Relaxed structures from a DFT study of these cases:
- an O vacancy with added 2 F near the interface of amorphous HfO2 on amorphous In3GaZn2O8
- an O vacancy near the interface of amorphous HfO2 on amorphous In3GaZn2O8

They can include metastable forms and reference structures, such as a clean host or a free molecule. Learned potentials proposed many of the starting structures, and made any amorphous part.

A periodic cell (F2Ga10Hf40In30O159Zn20), relaxed in r2SCAN:
261
Lattice="11 0 0 0 11 0 0 0 26.6804" pbc="T T T"
O 4.345 5.737 0.316
In 1.717 9.253 0.253
O 5.073 0.001 0.489
Ga 0.837 4.088 0.72
O 3.466 8.259 0.707
In 9.626 1.837 0.945
O 10.499 5.392 0.893
Zn 5.086 1.869 1.059
O 0.395 7.79 1.115
O 7.003 5.299 1.42
Zn 6.907 7.392 1.407
O 7.412 9.661 1.468
O 8.851 7.344 1.583
In 9.613 9.387 1.788
O 0.585 2.614 1.892
In 4.861 9.504 1.939
O 0.701 10.213 1.891
In 1.878 0.952 1.975
O 1.938 5.054 1.957
In 3.655 6.502 2.096
Zn 7.229 0.415 2.291
In 8.883 5.257 2.329
O 3.574 2.156 2.382
Zn 5.928 4.112 2.447
Ga 0.73 6.456 2.387
O 9.239 0.401 2.465
O 6.424 2.269 2.504
O 9.14 3.19 2.746
O 5.38 7.605 2.733
O 3.127 10.408 2.915
Zn 3.027 3.79 3.262
O 2.114 7.336 3.278
O 4.597 5.014 3.449
O 5.779 10.705 3.515
O 10.511 5.911 3.646
In 1.54 9.245 3.698
Zn 4.249 0.863 3.802
O 10.272 9.08 3.88
Zn 7.75 2.439 3.971
In 10.997 3.384 3.958
O 0.681 1.27 4.241
O 7.895 5.6 4.228
In 9.941 0.114 4.511
In 5.78 6.577 4.629
In 9.245 7.362 4.654
O 1.861 3.936 4.759
O 7.292 8.093 4.794
O 8.005 0.689 4.92
In 6.635 9.927 5.283
O 3.499 1.347 5.452
O 9.803 3.677 5.615
O 3.857 6.918 5.648
O 7.066 3.079 5.69
O 1.849 9.27 5.753
Ga 8.081 4.643 5.858
In 1.541 1.157 6.2
In 2.634 5.268 6.167
O 6.32 5.519 6.332
O 4.741 9.706 6.295
O 10.673 0.009 6.507
O 9.893 7.892 6.546
Ga 3.364 8.459 6.521
Zn 5.487 3.562 6.839
Ga 4.26 0.41 6.866
In 7.627 1.374 6.974
Zn 0.317 9.13 6.969
O 7.496 10.29 7.138
O 5.567 1.554 7.387
O 1.023 5.571 7.391
O 3.821 4.229 7.465
O 8.8 5.263 7.484
In 10.639 3.986 7.598
O 2.728 0.316 7.851
O 0.865 2.256 7.885
Ga 9.124 7.029 7.942
O 9.107 2.299 8.05
Zn 6.302 6.104 8.121
O 2.876 8.081 8.269
In 10.34 0.525 8.552
O 6.31 4.063 8.723
O 7.516 7.558 8.721
O 0.558 9.715 8.848
Zn 1.452 6.726 8.924
In 7.035 9.701 9.062
Zn 2.153 1.943 9.319
O 10.404 7.004 9.268
Zn 5.435 1.296 9.427
O 7.288 0.931 9.542
In 8.095 3.516 9.534
In 4.32 4.454 9.53
In 2.689 9.84 9.474
O 4.922 10.354 9.541
O 10.146 4.274 9.72
O 9.114 9.947 9.705
O 5.275 6.421 9.778
O 4.013 2.44 9.856
O 2.658 5.654 10.157
Ga 10.55 8.758 10.251
O 10.472 1.098 10.514
O 2.324 0.472 10.717
O 1.297 7.899 10.735
Ga 9.814 5.881 10.792
O 7.99 5.251 11.032
In 7.008 7.081 10.967
In 3.748 7.244 10.991
O 1.672 2.975 11.095
O 6.647 9.123 11.138
In 8.503 0.519 11.184
O 9.177 7.614 11.337
O 8.492 2.681 11.429
In 10.617 2.985 11.44
Ga 5.13 10.149 11.534
O 3.516 9.174 11.556
Zn 0.806 0.34 11.872
In 3.559 1.956 11.911
In 2.023 4.82 12.004
O 5.443 0.927 12.126
O 4.064 4.127 12.05
O 10.847 5.106 12.187
O 10.869 9.639 12.15
O 5.368 6.858 12.474
Zn 7.704 3.939 12.639
In 1.315 8.211 12.811
O 8.242 10.63 13.032
O 10.779 1.56 13.121
In 9.193 8.671 13.127
O 2.696 6.586 13.186
Ga 4.816 5.269 13.27
O 2.541 1.028 13.531
O 5.194 9.957 13.624
F 7.586 2.094 13.719
O 6.303 4.356 13.787
O 1.464 3.933 13.857
O 10.719 7.277 13.886
Zn 5.824 8.145 13.912
F 8.915 4.864 14.066
O 7.666 7.771 14.102
Hf 6.423 0.528 14.22
Zn 9.623 0.574 14.338
Zn 3.362 10.395 14.282
Hf 10.965 5.284 14.419
Hf 1.125 2.085 14.656
O 2.143 8.817 14.692
O 5.112 1.968 15.063
O 4.281 5.359 15.081
O 10.49 3.241 15.309
Hf 3.077 7.026 15.377
O 0.352 0.157 15.451
O 8.127 0.262 15.464
Zn 8.256 6.74 15.531
O 4.839 8.048 15.62
Hf 5.768 3.893 15.701
O 1.437 5.872 15.836
O 2.361 2.39 16.242
O 9.88 5.843 16.201
O 3.058 10.756 16.247
O 5.843 10.84 16.19
O 7.398 2.727 16.377
O 7.098 5.305 16.403
Hf 9.071 3.893 16.62
Hf 1.293 9.815 16.61
Hf 4.308 1.231 16.836
O 7.588 7.915 17.055
Hf 5.775 8.967 17.157
Hf 7.763 0.876 17.303
O 4.618 3.432 17.319
O 2.446 7.843 17.277
O 10.735 8.277 17.329
Hf 0.605 6.41 17.642
O 0.117 4.157 17.682
O 9.459 10.692 17.726
Hf 2.016 3.357 17.919
O 9.313 2.155 18.079
O 5.914 1.28 18.328
Hf 7.019 6.07 18.343
Hf 9.01 8.802 18.344
O 8.59 4.688 18.38
O 5.26 7.405 18.373
O 1.279 10.675 18.449
O 4.455 9.918 18.49
O 7.192 10.016 18.498
O 3.353 1.908 18.672
O 2.176 5.246 18.707
O 0.908 2.139 19.125
Hf 10.5 0.577 19.215
O 5.919 4.86 19.331
Hf 3.557 8.17 19.336
Hf 5.226 3.019 19.421
Hf 10.081 3.699 19.483
O 10.662 5.913 19.533
O 8.291 7.2 19.504
O 1.464 7.748 19.743
O 10.004 9.46 19.999
Hf 5.881 10.707 20.016
Hf 2.499 0.689 20.08
O 6.838 2.498 20.471
Hf 1.519 5.814 20.639
O 3.609 6.615 20.647
O 4.514 1.057 20.719
O 9.816 1.942 20.663
O 2.709 9.723 20.72
O 8.786 4.5 20.837
O 5.073 9.049 20.883
O 0.625 0.189 20.992
O 0.525 3.989 21.03
O 4.271 3.699 21.123
Hf 9.278 6.381 21.158
Hf 0.691 9.085 21.196
O 7.326 10.688 21.354
O 2.288 1.919 21.716
O 0.089 6.995 21.9
Hf 7.461 3.505 21.995
Hf 0.306 2.137 22.078
O 8.006 7.651 22.092
Hf 4.389 5.508 22.193
O 6.405 5.232 22.363
O 2.257 5.659 22.531
Hf 4.144 2.158 22.638
Hf 3.904 9.136 22.572
Hf 8.192 9.564 22.654
O 1.961 8.573 22.816
O 10.207 9.419 22.793
O 4.194 0.033 23.097
O 8.844 5.43 23.128
O 6.181 2.367 23.242
O 8.898 2.629 23.256
O 4.807 7.376 23.262
O 4.031 4.065 23.605
O 0.594 0.68 23.714
O 0.443 3.254 23.794
Hf 7.239 6.626 23.806
Hf 1.341 6.88 23.828
O 8.612 10.951 24.241
O 7.256 8.69 24.256
O 3.212 1.841 24.54
Hf 9.734 4.205 24.519
Hf 7.519 1.724 24.677
Hf 10.494 10.256 24.691
O 3.741 9.202 24.843
O 6.129 0.21 24.908
O 10.917 5.915 24.902
O 5.742 5.79 24.984
O 2.796 6.309 25.047
Hf 4.123 0.122 25.242
O 0.576 8.512 25.229
Hf 1.178 1.895 25.261
O 8.053 3.532 25.475
O 8.358 6.328 25.521
Hf 3.875 4.313 25.58
Hf 4.476 7.385 25.585
Hf 7.267 9.91 26.077
O 10.846 0.573 26.196
O 10.603 3.125 26.179
O 9.279 9.167 26.21
O 5.311 3.138 26.322
O 2.175 3.514 26.262
Zn 6.771 4.71 26.291
Hf 10.013 7.119 26.349
O 2.385 0.315 26.491
O 6.036 8.293 26.547
O 7.926 0.98 26.631

A periodic cell (F2Ga10Hf40In30O159Zn20, charge +1, net moment 1 μB), relaxed in HSE06:
261
Lattice="11 0 0 0 11 0 0 0 26.6804" pbc="T T T"
O 4.345 5.776 0.33
In 1.717 9.247 0.278
O 5.057 0.012 0.527
Ga 0.831 4.077 0.746
O 3.476 8.285 0.724
O 10.506 5.392 0.913
In 9.643 1.82 0.96
Zn 5.082 1.876 1.09
O 0.406 7.786 1.121
O 7.028 5.31 1.435
Zn 6.913 7.406 1.426
O 7.441 9.666 1.474
O 8.865 7.359 1.587
In 9.631 9.396 1.805
O 0.602 2.591 1.906
O 0.717 10.203 1.923
In 1.898 0.937 1.954
O 1.941 5.059 1.964
In 4.848 9.516 1.966
In 3.666 6.519 2.107
Zn 7.23 0.402 2.311
In 8.898 5.27 2.346
O 3.564 2.15 2.409
Zn 5.941 4.123 2.445
Ga 0.74 6.46 2.397
O 9.249 0.406 2.486
O 6.436 2.273 2.524
O 9.17 3.207 2.77
O 5.38 7.624 2.756
O 3.119 10.406 2.95
Zn 3.025 3.807 3.256
O 2.128 7.344 3.275
O 4.605 5.031 3.447
O 5.779 10.697 3.549
O 10.509 5.955 3.653
In 1.562 9.234 3.744
Zn 4.242 0.864 3.817
O 10.287 9.099 3.905
Zn 7.774 2.423 3.969
In 10.998 3.379 3.98
O 7.915 5.623 4.237
O 0.654 1.306 4.307
In 9.955 0.117 4.535
In 5.781 6.578 4.641
In 9.246 7.384 4.663
O 1.857 3.96 4.759
O 7.286 8.09 4.845
O 8.022 0.668 4.942
In 6.632 9.921 5.315
O 3.483 1.347 5.466
O 9.831 3.716 5.644
O 7.102 3.074 5.687
O 3.87 6.899 5.718
Ga 8.104 4.649 5.847
O 1.869 9.18 5.805
In 1.537 1.228 6.234
In 2.624 5.261 6.174
O 6.324 5.491 6.314
O 4.737 9.709 6.333
O 10.698 0.03 6.541
O 9.892 7.913 6.547
Ga 3.395 8.436 6.597
Zn 5.512 3.566 6.814
Ga 4.257 0.421 6.864
In 7.625 1.387 6.966
Zn 0.312 9.155 6.979
O 7.46 10.321 7.174
O 5.569 1.558 7.396
O 3.827 4.206 7.433
O 1.047 5.55 7.437
O 8.79 5.304 7.477
In 10.612 4.008 7.631
O 2.728 0.355 7.854
O 0.863 2.299 7.918
Ga 9.123 7.064 7.941
O 9.094 2.292 8.06
Zn 6.414 6.068 8.105
O 2.973 8.083 8.405
In 10.336 0.543 8.569
O 6.345 4.042 8.732
O 7.526 7.584 8.73
O 0.572 9.723 8.88
Zn 1.411 6.665 8.987
In 7.054 9.728 9.098
O 10.393 7.024 9.271
Zn 5.42 1.308 9.43
Zn 2.125 2.024 9.377
In 4.336 4.454 9.453
In 2.684 9.941 9.456
O 7.281 0.976 9.617
In 8.096 3.463 9.577
O 4.916 10.373 9.575
O 10.11 4.285 9.749
O 5.315 6.379 9.728
O 9.122 9.995 9.716
O 4.012 2.484 9.9
O 2.703 5.595 10.21
Ga 10.552 8.766 10.256
O 10.462 1.183 10.507
In 3.736 7.346 10.647
O 2.321 0.519 10.736
Ga 9.793 5.909 10.791
O 1.304 7.816 10.754
In 6.974 7.065 10.989
O 7.977 5.268 11.089
O 6.605 9.086 11.131
In 8.531 0.559 11.212
O 1.652 2.989 11.19
O 9.152 7.643 11.312
O 8.519 2.706 11.483
In 10.614 3.043 11.539
O 3.484 9.146 11.542
Ga 5.109 10.133 11.556
Zn 0.753 0.364 11.818
In 3.58 1.947 11.934
O 5.418 0.904 12.149
In 2.028 4.81 12.085
O 10.878 9.642 12.057
O 10.845 5.199 12.187
O 3.994 4.053 12.254
O 5.165 6.86 12.428
Zn 7.769 3.958 12.698
In 1.355 8.283 12.782
O 8.24 10.655 13.036
O 10.777 1.534 13.147
In 9.136 8.732 13.07
Ga 4.882 5.252 13.273
O 2.181 6.418 13.493
O 2.616 0.973 13.551
O 5.221 9.925 13.617
F 7.532 2.101 13.731
O 6.419 4.482 13.838
O 10.664 7.505 13.901
Zn 5.795 8.091 13.889
O 1.152 3.836 13.995
O 7.644 7.672 13.983
Hf 6.408 0.523 14.231
F 9.284 4.369 14.288
Zn 3.43 10.337 14.349
Hf 0.112 5.606 14.388
Zn 9.629 0.606 14.473
Hf 1.217 1.915 14.638
O 2.213 8.793 14.67
O 5.128 2.003 15.074
O 4.295 5.373 15.062
O 0.406 0.034 15.411
Hf 3.07 7.01 15.417
O 8.066 0.232 15.491
Zn 8.23 6.809 15.532
O 10.258 2.443 15.612
O 4.844 8.044 15.628
Hf 5.781 3.907 15.724
O 1.462 5.87 15.968
O 9.903 5.888 16.106
O 2.373 2.394 16.234
O 5.782 10.852 16.19
O 3.057 10.773 16.277
O 7.4 2.767 16.409
O 7.121 5.337 16.405
Hf 9.066 3.966 16.596
Hf 1.332 9.782 16.664
Hf 4.302 1.27 16.845
O 7.585 7.949 17.049
Hf 5.755 8.991 17.164
Hf 7.751 0.909 17.323
O 4.631 3.445 17.321
O 2.436 7.877 17.289
O 10.732 8.289 17.373
O 0.069 4.135 17.596
Hf 0.634 6.468 17.736
O 9.443 10.713 17.736
Hf 1.972 3.362 17.902
O 9.277 2.155 18.144
O 5.899 1.292 18.339
O 8.599 4.704 18.338
Hf 7.011 6.093 18.351
O 5.269 7.414 18.386
Hf 8.994 8.832 18.36
O 4.454 9.91 18.516
O 7.173 10.036 18.498
O 1.264 10.7 18.462
O 3.332 1.943 18.68
O 2.147 5.213 18.739
O 0.877 2.166 19.12
Hf 10.483 0.588 19.237
O 5.936 4.855 19.318
Hf 5.216 3.029 19.444
Hf 3.59 8.169 19.404
Hf 10.07 3.694 19.482
O 10.662 5.883 19.538
O 8.302 7.205 19.502
O 1.47 7.72 19.731
O 10.003 9.48 20.004
Hf 5.861 10.71 20.026
Hf 2.485 0.705 20.091
O 6.81 2.488 20.499
O 4.49 1.051 20.723
O 9.815 1.951 20.686
Hf 1.517 5.794 20.68
O 3.603 6.587 20.674
O 2.686 9.727 20.728
O 8.747 4.499 20.799
O 5.039 9.038 20.892
O 0.621 0.2 20.999
O 0.499 3.992 21.05
O 4.285 3.704 21.157
Hf 9.276 6.364 21.167
Hf 0.684 9.087 21.202
O 7.302 10.645 21.362
O 2.282 1.929 21.727
O 0.095 6.991 21.891
Hf 7.46 3.504 22.01
Hf 0.299 2.142 22.101
O 8.021 7.636 22.104
Hf 4.387 5.507 22.244
O 6.405 5.233 22.388
O 2.252 5.651 22.562
Hf 3.89 9.146 22.604
Hf 4.141 2.158 22.661
Hf 8.197 9.551 22.666
O 1.953 8.571 22.819
O 10.214 9.416 22.798
O 4.203 0.04 23.118
O 8.851 5.406 23.108
O 6.184 2.362 23.259
O 8.893 2.632 23.27
O 4.793 7.388 23.274
O 4.034 4.057 23.641
O 0.588 0.687 23.725
O 0.426 3.254 23.819
Hf 7.256 6.613 23.818
Hf 1.346 6.886 23.853
O 8.617 10.934 24.246
O 7.277 8.672 24.268
Hf 9.721 4.217 24.548
O 3.206 1.828 24.561
Hf 7.532 1.714 24.682
Hf 10.505 10.254 24.7
O 3.743 9.21 24.848
O 6.136 0.209 24.944
O 10.925 5.921 24.915
O 5.748 5.813 25
O 2.807 6.322 25.061
O 0.592 8.518 25.245
Hf 4.129 0.123 25.268
Hf 1.173 1.904 25.269
O 8.035 3.526 25.473
O 8.394 6.285 25.509
Hf 3.856 4.344 25.611
Hf 4.49 7.405 25.603
Hf 7.295 9.908 26.088
O 10.856 0.57 26.202
O 10.591 3.123 26.204
O 9.3 9.162 26.219
O 2.161 3.522 26.271
Zn 6.765 4.708 26.307
O 5.276 3.19 26.395
Hf 10.02 7.119 26.371
O 2.385 0.299 26.513
O 7.955 0.978 26.632
O 6.049 8.31 26.559

A periodic cell (F2Ga10Hf40In30O159Zn20), relaxed in HSE06:
261
Lattice="11 0 0 0 11 0 0 0 26.6804" pbc="T T T"
O 4.345 5.769 0.319
In 1.716 9.24 0.263
O 5.043 0.014 0.523
Ga 0.832 4.069 0.738
O 3.474 8.28 0.714
O 10.507 5.386 0.908
In 9.641 1.816 0.951
Zn 5.07 1.877 1.086
O 0.407 7.779 1.109
O 7.026 5.308 1.428
Zn 6.911 7.405 1.418
O 7.439 9.657 1.461
O 8.864 7.352 1.577
In 9.626 9.392 1.794
In 1.895 0.931 1.943
O 0.6 2.586 1.901
O 0.712 10.197 1.91
O 1.94 5.054 1.956
In 4.842 9.513 1.954
In 3.662 6.515 2.093
Zn 7.224 0.404 2.282
In 8.896 5.265 2.34
O 3.557 2.147 2.407
Zn 5.938 4.124 2.438
Ga 0.736 6.454 2.387
O 9.244 0.402 2.478
O 6.434 2.275 2.514
O 5.375 7.621 2.745
O 9.166 3.203 2.765
O 3.112 10.401 2.942
Zn 3.022 3.805 3.258
O 2.124 7.341 3.261
O 4.601 5.03 3.437
O 5.776 10.699 3.53
O 10.504 5.956 3.643
In 1.551 9.229 3.731
Zn 4.234 0.856 3.817
O 10.276 9.097 3.892
Zn 7.763 2.42 3.969
In 10.995 3.374 3.977
O 7.908 5.621 4.229
O 0.646 1.301 4.298
In 9.942 0.115 4.529
In 5.771 6.58 4.636
In 9.236 7.382 4.653
O 1.851 3.968 4.755
O 7.277 8.094 4.823
O 8.011 0.671 4.94
In 6.622 9.925 5.302
O 3.477 1.348 5.461
O 9.825 3.723 5.635
O 7.092 3.075 5.687
O 3.86 6.906 5.704
Ga 8.092 4.648 5.845
O 1.851 9.178 5.789
In 1.527 1.219 6.228
In 2.62 5.265 6.181
O 6.317 5.498 6.309
O 4.722 9.716 6.307
O 10.681 0.031 6.531
O 9.878 7.913 6.535
Ga 3.381 8.444 6.585
Zn 5.502 3.566 6.828
Ga 4.247 0.422 6.869
In 7.607 1.382 6.979
Zn 0.298 9.155 6.972
O 7.442 10.315 7.163
O 5.554 1.561 7.396
O 3.825 4.226 7.446
O 1.035 5.571 7.426
O 8.782 5.305 7.469
In 10.612 4.018 7.622
O 2.706 0.34 7.834
O 0.858 2.308 7.897
Ga 9.107 7.069 7.934
O 9.085 2.298 8.049
Zn 6.389 6.075 8.103
O 2.959 8.091 8.386
In 10.323 0.543 8.567
O 6.334 4.044 8.726
O 7.51 7.589 8.714
O 0.553 9.726 8.861
Zn 1.404 6.695 8.981
In 7.036 9.731 9.095
O 10.376 7.037 9.261
Zn 2.102 2.029 9.374
Zn 5.411 1.308 9.452
In 4.328 4.451 9.483
In 2.657 9.939 9.456
O 7.269 0.954 9.594
In 8.101 3.498 9.557
O 4.881 10.377 9.556
O 10.113 4.298 9.731
O 5.314 6.374 9.733
O 9.108 9.997 9.707
O 3.993 2.478 9.887
O 2.694 5.631 10.19
Ga 10.536 8.782 10.263
O 10.459 1.187 10.495
O 2.295 0.523 10.722
In 3.753 7.352 10.664
O 1.277 7.849 10.74
Ga 9.792 5.932 10.78
In 6.977 7.071 11.002
O 7.982 5.279 11.062
O 6.544 9.069 11.094
In 8.529 0.576 11.207
O 1.645 3.019 11.151
O 9.14 7.663 11.323
O 8.508 2.718 11.45
In 10.611 3.049 11.525
O 3.456 9.152 11.54
Ga 5.08 10.144 11.55
Zn 0.76 0.388 11.867
In 3.542 1.956 11.938
O 5.387 0.916 12.116
In 2.029 4.838 12.062
O 10.862 9.664 12.059
O 4.009 4.081 12.178
O 10.854 5.225 12.154
O 5.17 6.867 12.426
Zn 7.775 3.966 12.682
In 1.36 8.317 12.777
O 8.116 10.633 12.975
O 10.765 1.557 13.12
In 9.132 8.778 13.088
Ga 4.869 5.251 13.26
O 2.546 1.003 13.537
O 2.22 6.465 13.452
O 5.185 9.937 13.605
F 7.535 2.103 13.706
O 6.406 4.475 13.809
O 1.214 3.91 13.932
O 10.671 7.53 13.889
Zn 5.794 8.113 13.881
O 7.644 7.683 13.975
Hf 6.44 0.497 14.2
F 9.239 4.462 14.164
Zn 3.386 10.404 14.328
Hf 0.096 5.63 14.35
Zn 9.677 0.813 14.622
Hf 1.139 2.038 14.678
O 2.223 8.802 14.684
O 4.276 5.347 15.04
O 5.147 1.98 15.057
O 0.438 0.008 15.395
Hf 3.083 7.006 15.401
O 8.099 0.224 15.461
Zn 8.204 6.754 15.504
O 10.37 2.5 15.625
O 4.862 8.025 15.622
Hf 5.807 3.896 15.705
O 1.45 5.893 15.939
O 9.895 5.834 16.057
O 2.417 2.418 16.223
O 5.828 10.835 16.186
O 3.086 10.769 16.285
O 7.448 2.754 16.376
O 7.037 5.371 16.387
Hf 9.192 3.861 16.507
Hf 1.341 9.791 16.626
Hf 4.331 1.264 16.823
O 7.613 7.935 17.032
Hf 5.782 8.963 17.156
Hf 7.765 0.889 17.31
O 4.691 3.423 17.321
O 2.479 7.835 17.307
O 10.755 8.259 17.36
O 0.099 4.144 17.627
Hf 0.667 6.455 17.735
O 9.463 10.687 17.71
Hf 1.978 3.337 17.907
O 9.246 2.104 18.222
O 5.92 1.274 18.334
O 8.623 4.663 18.269
Hf 7.051 6.036 18.333
Hf 9.015 8.807 18.333
O 5.291 7.394 18.383
O 4.476 9.886 18.513
O 7.196 10.016 18.497
O 1.27 10.685 18.458
O 3.349 1.93 18.671
O 2.175 5.19 18.742
O 0.882 2.141 19.122
Hf 10.479 0.571 19.229
O 5.964 4.835 19.34
Hf 5.233 3.012 19.43
Hf 3.602 8.141 19.363
Hf 10.044 3.676 19.462
O 10.669 5.876 19.54
O 8.325 7.186 19.486
O 1.472 7.696 19.72
O 10.009 9.462 19.995
Hf 5.876 10.694 20.012
Hf 2.491 0.679 20.063
O 6.812 2.46 20.51
O 4.499 1.03 20.712
O 9.825 1.936 20.709
Hf 1.52 5.774 20.67
O 3.608 6.581 20.67
O 2.699 9.701 20.711
O 8.727 4.498 20.773
O 5.061 9.028 20.893
O 0.635 0.181 20.993
O 0.496 3.983 21.043
O 4.291 3.689 21.147
Hf 9.285 6.354 21.145
Hf 0.694 9.072 21.181
O 7.314 10.639 21.358
O 2.296 1.913 21.706
O 0.101 6.98 21.892
Hf 7.464 3.491 22.002
Hf 0.321 2.134 22.079
O 8.028 7.623 22.095
Hf 4.391 5.49 22.224
O 6.406 5.219 22.389
Hf 4.146 2.141 22.641
O 2.257 5.636 22.556
Hf 3.898 9.132 22.577
Hf 8.203 9.538 22.654
O 1.958 8.561 22.808
O 10.218 9.409 22.79
O 4.207 0.026 23.109
O 8.854 5.387 23.098
O 6.183 2.355 23.262
O 8.879 2.624 23.28
O 4.795 7.375 23.271
O 4.035 4.045 23.63
O 0.597 0.673 23.719
O 0.42 3.24 23.812
Hf 7.26 6.599 23.803
Hf 1.347 6.877 23.833
O 8.614 10.922 24.245
O 7.281 8.658 24.259
O 3.204 1.815 24.548
Hf 9.719 4.207 24.541
Hf 7.529 1.709 24.679
Hf 10.508 10.248 24.685
O 3.74 9.2 24.841
O 6.135 0.196 24.941
O 10.928 5.912 24.906
O 5.753 5.804 24.994
O 2.807 6.312 25.053
O 0.592 8.51 25.235
Hf 4.127 0.112 25.255
Hf 1.173 1.896 25.258
O 8.041 3.514 25.488
O 8.399 6.272 25.497
Hf 3.856 4.338 25.595
Hf 4.49 7.397 25.584
Hf 7.3 9.894 26.071
O 10.851 0.566 26.191
O 10.595 3.117 26.2
O 9.303 9.152 26.211
O 2.164 3.513 26.264
Zn 6.764 4.701 26.301
O 5.274 3.184 26.387
Hf 10.023 7.11 26.359
O 2.38 0.292 26.504
O 6.045 8.305 26.548
O 7.95 0.966 26.633
